Relaxed point defects in Sc5Tl3O12 (P1)

Each is one defect in a periodic cell, named by the atoms that it adds and removes. Nearby atoms may have rearranged, and its site needn't be the most stable one. Unless it was free, the lattice is the bulk crystal's, which may come from another functional.

One O vacancy (O47Sc20Tl12), relaxed in r2SCAN:
79
Lattice="5.8713 8.2474 -0.0589 -5.7544 4.2093 7.1951 -5.6459 4.3589 21.5871" pbc="T T T"
Tl 2.601 4.069 0.25
Sc 3.233 7.203 1.554
Tl -0.044 3.318 1.976
O 2.349 6.703 3.467
O -0.648 1.818 3.657
Tl -2.825 2.179 3.682
Tl 0.09 6.286 3.667
O 0.767 4.151 3.943
Sc 0.212 9.222 5.338
O -2.145 3.528 5.366
O 2.501 9.136 5.537
O 0.625 7.2 5.698
Sc -3.027 2.343 7.016
O -1.73 6.236 7.041
O 0.572 10.423 6.978
Sc -5.751 4.222 7.245
Sc 0.325 6.151 7.437
O -3.666 4.3 7.511
O 2.499 9.717 8.789
Tl -2.528 5.39 8.997
O 0.537 7.655 8.959
O -1.693 9.446 8.977
Sc 0.328 9.783 8.983
O -0.429 11.855 9.139
O -0.345 4.983 9.156
O -3.505 4.298 10.64
Tl -2.819 8.672 10.677
O -2.128 6.596 10.886
O 0.742 10.23 11.006
Sc -5.561 4.147 11.079
Sc -2.585 5.203 12.5
O -2.071 9.243 12.602
O -0.865 11.673 12.613
Sc -5.87 7.14 12.717
Sc -2.925 11.329 12.69
O -4.642 5.424 12.758
Sc -0.028 9.622 12.837
O -4.849 8.353 14.072
O -2.287 6.397 14.167
O 1.289 10.53 14.189
Tl -5.605 4.34 14.429
Sc -2.753 8.456 14.453
O -6.699 6.412 14.567
O -3.246 10.509 14.623
O -0.656 8.532 14.706
Sc -5.372 7.317 15.974
O -0.764 11.59 16.046
O -4.536 5.349 16.134
Sc -2.515 5.727 16.212
O -3.314 7.774 16.375
Tl -2.935 11.713 16.448
O -6.301 6.786 17.827
Tl -5.787 4.507 17.854
Tl -5.606 10.59 18.042
Tl -8.579 6.416 18.114
O -3.432 10.193 18.069
Sc -2.575 8.342 18.32
O -2.123 12.585 18.425
O -4.957 11.946 19.715
O -4.992 5.142 19.768
Sc -5.816 7.232 19.824
O -3.803 7.545 19.767
O -6.147 9.315 19.888
Sc -2.886 11.285 19.94
O -8.003 7.397 20.109
O -1.746 9.534 20.053
O -1.858 12.558 21.268
Sc -5.816 10.811 21.37
O -6.084 6.454 21.799
O -3.772 10.733 21.786
Sc -8.29 6.333 21.866
O -6.125 9.911 23.203
O -8.021 7.821 23.359
Tl -5.348 13.87 23.429
O -3.152 13.439 23.498
O -6.3 12.723 25.057
O -7.846 10.362 25.431
O -4.802 14.957 25.418
Sc -8.683 9.758 27.222
